Relaxed structures: AgBiOSe

Biaxial strain was applied to AgBiOSe in the (110) plane. Positive strain is tensile. Indices refer to the conventional cell of the ordered crystal (P4/nmm). The atoms and the rest of the lattice relaxed, so that the only stress is the imposed one.

AgBiOSe (P4/nmm), relaxed in LDA (CP2K):
{"group": "P4/nmm", "origin": 2, "cell": {"a": 3.952, "c": 9.377}, "sites": [["Ag", "2a", 0.25, 0.75, 0], ["Bi", "2c", 0.25, 0.25, 0.6332], ["O", "2b", 0.25, 0.75, 0.5], ["Se", "2c", 0.25, 0.25, 0.2006]]}

AgBiOSe (P4/nmm), -3% biaxial strain in the (110) plane, relaxed in HSE06 (our DFT code):
{"group": "Cmme", "cell": {"a": 5.479, "b": 5.77, "c": 9.227}, "sites": [["Ag", "4a", 0.25, 0, 0], ["Bi", "4g", 0, 0.25, 0.3694], ["O", "4b", 0.25, 0, 0.5], ["Se", "4g", 0, 0.25, 0.7965]]}

AgBiOSe (P4/nmm), -3% biaxial strain in the (110) plane, relaxed in PBEsol (our DFT code):
{"group": "Cmme", "cell": {"a": 5.442, "b": 5.741, "c": 9.115}, "sites": [["Ag", "4a", 0.25, 0, 0], ["Bi", "4g", 0, 0.25, 0.3654], ["O", "4b", 0.25, 0, 0.5], ["Se", "4g", 0, 0.25, 0.797]]}

AgBiOSe (P4/nmm), -3% biaxial strain in the (110) plane, relaxed in r2SCAN (our DFT code):
{"group": "Cmme", "cell": {"a": 5.476, "b": 5.774, "c": 9.287}, "sites": [["Ag", "4a", 0.25, 0, 0], ["Bi", "4g", 0, 0.25, 0.3689], ["O", "4b", 0.25, 0, 0.5], ["Se", "4g", 0, 0.25, 0.7967]]}

AgBiOSe (P4/nmm), -3% biaxial strain in the (110) plane, relaxed in LDA (CP2K):
{"group": "Cmme", "cell": {"a": 5.422, "b": 5.722, "c": 9.094}, "sites": [["Ag", "4a", 0.25, 0, 0], ["Bi", "4g", 0, 0.25, 0.3641], ["O", "4b", 0.25, 0, 0.5], ["Se", "4g", 0, 0.25, 0.7975]]}

AgBiOSe (P4/nmm), -1.5% biaxial strain in the (110) plane, relaxed in HSE06 (our DFT code):
{"group": "Cmme", "cell": {"a": 5.564, "b": 5.705, "c": 9.369}, "sites": [["Ag", "4a", 0.25, 0, 0], ["Bi", "4g", 0, 0.25, 0.3707], ["O", "4b", 0.25, 0, 0.5], ["Se", "4g", 0, 0.25, 0.7971]]}

AgBiOSe (P4/nmm), -1.5% biaxial strain in the (110) plane, relaxed in PBEsol (our DFT code):
{"group": "Cmme", "cell": {"a": 5.526, "b": 5.671, "c": 9.256}, "sites": [["Ag", "4a", 0.25, 0, 0], ["Bi", "4g", 0, 0.25, 0.3666], ["O", "4b", 0.25, 0, 0.5], ["Se", "4g", 0, 0.25, 0.7978]]}

AgBiOSe (P4/nmm), -1.5% biaxial strain in the (110) plane, relaxed in r2SCAN (our DFT code):
{"group": "Cmme", "cell": {"a": 5.561, "b": 5.706, "c": 9.43}, "sites": [["Ag", "4a", 0.25, 0, 0], ["Bi", "4g", 0, 0.25, 0.3702], ["O", "4b", 0.25, 0, 0.5], ["Se", "4g", 0, 0.25, 0.7973]]}

AgBiOSe (P4/nmm), -1.5% biaxial strain in the (110) plane, relaxed in LDA (CP2K):
{"group": "Cmme", "cell": {"a": 5.505, "b": 5.651, "c": 9.235}, "sites": [["Ag", "4a", 0.25, 0, 0], ["Bi", "4g", 0, 0.25, 0.3653], ["O", "4b", 0.25, 0, 0.5], ["Se", "4g", 0, 0.25, 0.7983]]}

AgBiOSe (P4/nmm), +1.5% biaxial strain in the (110) plane, relaxed in HSE06 (our DFT code):
{"group": "Cmme", "cell": {"a": 5.597, "b": 5.733, "c": 9.655}, "sites": [["Ag", "4a", 0.25, 0, 0], ["Bi", "4g", 0, 0.25, 0.6264], ["O", "4b", 0.25, 0, 0.5], ["Se", "4g", 0, 0.25, 0.201]]}

AgBiOSe (P4/nmm), +1.5% biaxial strain in the (110) plane, relaxed in PBEsol (our DFT code):
{"group": "Cmme", "cell": {"a": 5.556, "b": 5.694, "c": 9.538}, "sites": [["Ag", "4a", 0.25, 0, 0], ["Bi", "4g", 0, 0.25, 0.6304], ["O", "4b", 0.25, 0, 0.5], ["Se", "4g", 0, 0.25, 0.1998]]}

AgBiOSe (P4/nmm), +1.5% biaxial strain in the (110) plane, relaxed in r2SCAN (our DFT code):
{"group": "Cmme", "cell": {"a": 5.591, "b": 5.73, "c": 9.717}, "sites": [["Ag", "4a", 0.25, 0, 0], ["Bi", "4g", 0, 0.25, 0.6269], ["O", "4b", 0.25, 0, 0.5], ["Se", "4g", 0, 0.25, 0.2007]]}

AgBiOSe (P4/nmm), +1.5% biaxial strain in the (110) plane, relaxed in LDA (CP2K):
{"group": "Cmme", "cell": {"a": 5.534, "b": 5.673, "c": 9.516}, "sites": [["Ag", "4a", 0.25, 0, 0], ["Bi", "4g", 0, 0.25, 0.6317], ["O", "4b", 0.25, 0, 0.5], ["Se", "4g", 0, 0.25, 0.1992]]}

AgBiOSe (P4/nmm), +3% biaxial strain in the (110) plane, relaxed in HSE06 (our DFT code):
{"group": "Cmme", "cell": {"a": 5.55, "b": 5.818, "c": 9.797}, "sites": [["Ag", "4a", 0.25, 0, 0], ["Bi", "4g", 0, 0.25, 0.6248], ["O", "4b", 0.25, 0, 0.5], ["Se", "4g", 0, 0.25, 0.1998]]}

AgBiOSe (P4/nmm), +3% biaxial strain in the (110) plane, relaxed in PBEsol (our DFT code):
{"group": "Cmme", "cell": {"a": 5.506, "b": 5.779, "c": 9.679}, "sites": [["Ag", "4a", 0.25, 0, 0], ["Bi", "4g", 0, 0.25, 0.6287], ["O", "4b", 0.25, 0, 0.5], ["Se", "4g", 0, 0.25, 0.1984]]}

AgBiOSe (P4/nmm), +3% biaxial strain in the (110) plane, relaxed in r2SCAN (our DFT code):
{"group": "Cmme", "cell": {"a": 5.542, "b": 5.815, "c": 9.861}, "sites": [["Ag", "4a", 0.25, 0, 0], ["Bi", "4g", 0, 0.25, 0.6254], ["O", "4b", 0.25, 0, 0.5], ["Se", "4g", 0, 0.25, 0.1995]]}

AgBiOSe (P4/nmm), +3% biaxial strain in the (110) plane, relaxed in LDA (CP2K):
{"group": "Cmme", "cell": {"a": 5.484, "b": 5.757, "c": 9.656}, "sites": [["Ag", "4a", 0.25, 0, 0], ["Bi", "4g", 0, 0.25, 0.6301], ["O", "4b", 0.25, 0, 0.5], ["Se", "4g", 0, 0.25, 0.1977]]}

AgBiOSe (P4/nmm), +3% biaxial strain in the (110) plane, other dimensions held, relaxed in HSE06 (our DFT code):
{"group": "Cmme", "cell": {"a": 5.648, "b": 5.818, "c": 9.797}, "sites": [["Ag", "4a", 0.25, 0, 0], ["Bi", "4g", 0, 0.25, 0.6237], ["O", "4b", 0.25, 0, 0.5], ["Se", "4g", 0, 0.25, 0.1994]]}

AgBiOSe (P4/nmm), +3% biaxial strain in the (110) plane, other dimensions held, relaxed in PBEsol (our DFT code):
{"group": "Cmme", "cell": {"a": 5.61, "b": 5.779, "c": 9.679}, "sites": [["Ag", "4a", 0.25, 0, 0], ["Bi", "4g", 0, 0.25, 0.6276], ["O", "4b", 0.25, 0, 0.5], ["Se", "4g", 0, 0.25, 0.1978]]}

AgBiOSe (P4/nmm), +3% biaxial strain in the (110) plane, other dimensions held, relaxed in r2SCAN (our DFT code):
{"group": "Cmme", "cell": {"a": 5.646, "b": 5.815, "c": 9.861}, "sites": [["Ag", "4a", 0.25, 0, 0], ["Bi", "4g", 0, 0.25, 0.6243], ["O", "4b", 0.25, 0, 0.5], ["Se", "4g", 0, 0.25, 0.1991]]}

AgBiOSe (P4/nmm), +3% biaxial strain in the (110) plane, other dimensions held, relaxed in LDA (CP2K):
{"group": "Cmme", "cell": {"a": 5.589, "b": 5.757, "c": 9.656}, "sites": [["Ag", "4a", 0.25, 0, 0], ["Bi", "4g", 0, 0.25, 0.629], ["O", "4b", 0.25, 0, 0.5], ["Se", "4g", 0, 0.25, 0.197]]}
